Relaxed structures: P-3m1 ZrS2(0001) on P4/nmm NaMgAs(001)

5 cells of ZrS2(0001) on 3 of NaMgAs(001), with [1-100] along [110]; the film is strained by +0.7% and −3.1% in the plane and +1.2% along its normal. The learned potential PET-MAD placed the film on the substrate, for up to three pairs of terminations. DFT then relaxed up to 6 Å on each side of the interface, with the rest of the substrate held and the rest of the film rigid, and the same atoms of each slab alone.

The interface (18 As, 18 Mg, 18 Na, 40 S and 20 Zr atoms), relaxed in r2SCAN+rVV10:
114
Lattice="4.3654 4.3654 0 -8.7307 4.3654 0 0 0 56" pbc="T T F"
Na -4.372 2.186 6.955
Na -0.007 2.186 6.955
Na -4.372 6.552 6.955
As -6.559 4.369 7.875
As -2.193 4.369 7.875
As 2.172 4.369 7.875
Mg -2.192 2.184 9.435
Mg 2.173 2.184 9.435
Mg -4.378 4.365 9.433
Mg -0.012 4.365 9.433
Mg 4.353 4.365 9.433
Mg -2.192 6.549 9.435
As -0.008 2.185 10.963
As -4.373 6.55 10.963
As -0.008 6.55 10.963
Na -6.548 4.365 11.977
Na -2.183 4.365 11.977
Na 2.183 4.365 11.977
Na -4.365 2.183 13.886
Na 0 2.183 13.886
Na -4.365 6.548 13.886
As -6.548 4.365 14.931
As -2.183 4.365 14.931
As 2.183 4.365 14.931
Mg 0 0 16.474
Mg -2.183 2.183 16.474
Mg 2.183 2.183 16.474
Mg -4.365 4.365 16.474
Mg 0 4.365 16.474
Mg -2.183 6.548 16.474
As -4.365 2.183 18.016
As 0 2.183 18.016
As -4.365 6.548 18.016
Na -6.548 4.365 19.061
Na -2.183 4.365 19.061
Na 2.183 4.365 19.061
Na -4.365 2.183 20.97
Na 0 2.183 20.97
Na -4.365 6.548 20.97
As -6.533 4.382 21.97
As -2.172 4.374 21.969
As 2.186 4.364 21.97
Mg 0.009 0.009 23.513
Mg -2.177 2.19 23.529
Mg -4.356 4.378 23.537
Mg 0.012 4.369 23.538
Mg -2.168 6.558 23.531
Mg 2.191 2.193 23.567
As -4.355 2.193 25.045
As 0.001 2.185 25.046
As -4.346 6.563 25.046
Na -6.643 4.255 26.311
Na -2.146 4.367 26.289
Na 2.347 4.551 26.36
S -2.574 2.595 28.565
S 0.913 3.467 28.573
S -8.679 4.342 28.566
S -5.184 5.218 28.583
S -1.707 6.107 28.573
Zr -0.55 2.006 30.076
Zr -6.657 3.752 30.098
Zr -3.171 4.627 30.083
Zr 0.322 5.495 30.07
Zr -5.789 7.241 30.074
S -4.645 3.139 31.53
S -1.153 4.02 31.523
S 2.337 4.897 31.521
S -7.273 5.771 31.529
S -3.783 6.636 31.531
S -2.638 2.542 34.484
S 0.854 3.415 34.484
S -5.258 5.161 34.484
S -1.765 6.034 34.484
S -4.384 8.653 34.484
Zr -0.612 1.951 35.947
Zr -6.723 3.697 35.947
Zr -3.231 4.57 35.947
Zr 0.261 5.443 35.947
Zr -5.85 7.189 35.947
S -4.699 3.104 37.409
S -1.207 3.977 37.409
S 2.285 4.85 37.409
S -7.319 5.723 37.409
S -3.826 6.596 37.409
S -2.638 2.542 40.411
S 0.854 3.415 40.411
S -5.258 5.161 40.411
S -1.765 6.034 40.411
S -4.384 8.653 40.411
Zr -0.612 1.951 41.874
Zr -6.723 3.697 41.874
Zr -3.231 4.57 41.874
Zr 0.261 5.443 41.874
Zr -5.85 7.189 41.874
S -4.699 3.104 43.336
S -1.207 3.977 43.336
S 2.285 4.85 43.336
S -7.319 5.723 43.336
S -3.826 6.596 43.336
S -2.677 2.51 46.254
S 0.816 3.383 46.254
S -5.296 5.129 46.254
S -1.804 6.002 46.254
S -4.423 8.622 46.254
Zr -0.654 1.91 47.709
Zr -6.766 3.656 47.709
Zr -3.273 4.529 47.709
Zr 0.219 5.403 47.709
Zr -5.893 7.149 47.709
S -4.744 3.065 49.169
S -1.251 3.938 49.169
S 2.241 4.811 49.169
S -7.363 5.684 49.169
S -3.871 6.558 49.169

The strained slab of P-3m1 ZrS2(0001) alone (40 S and 20 Zr atoms), relaxed in r2SCAN+rVV10:
60
Lattice="4.3654 4.3654 0 -8.7307 4.3654 0 0 0 33.6" pbc="T T F"
S -2.556 2.618 6.536
S 0.936 3.491 6.536
S -8.668 4.364 6.536
S -5.176 5.237 6.536
S -1.683 6.11 6.536
Zr -0.533 2.018 7.997
Zr -6.644 3.764 7.997
Zr -3.152 4.637 7.997
Zr 0.34 5.51 7.997
Zr -5.771 7.256 7.997
S -4.621 3.175 9.453
S -1.129 4.048 9.453
S 2.364 4.921 9.453
S -7.24 5.794 9.453
S -3.748 6.667 9.453
S -2.607 2.573 12.379
S 0.885 3.446 12.379
S -5.227 5.192 12.379
S -1.734 6.065 12.379
S -4.354 8.684 12.379
Zr -0.581 1.982 13.842
Zr -6.692 3.728 13.842
Zr -3.2 4.601 13.842
Zr 0.292 5.474 13.842
Zr -5.819 7.22 13.842
S -4.669 3.135 15.304
S -1.176 4.008 15.304
S 2.316 4.881 15.304
S -7.288 5.754 15.304
S -3.796 6.627 15.304
S -2.607 2.573 18.306
S 0.885 3.446 18.306
S -5.227 5.192 18.306
S -1.734 6.065 18.306
S -4.354 8.684 18.306
Zr -0.581 1.982 19.769
Zr -6.692 3.728 19.769
Zr -3.2 4.601 19.769
Zr 0.292 5.474 19.769
Zr -5.819 7.22 19.769
S -4.669 3.135 21.231
S -1.176 4.008 21.231
S 2.316 4.881 21.231
S -7.288 5.754 21.231
S -3.796 6.627 21.231
S -2.646 2.541 24.149
S 0.847 3.414 24.149
S -5.265 5.16 24.149
S -1.773 6.034 24.149
S -4.392 8.653 24.149
Zr -0.623 1.942 25.604
Zr -6.735 3.688 25.604
Zr -3.242 4.561 25.604
Zr 0.25 5.434 25.604
Zr -5.862 7.18 25.604
S -4.713 3.096 27.064
S -1.22 3.97 27.064
S 2.272 4.843 27.064
S -7.332 5.716 27.064
S -3.84 6.589 27.064
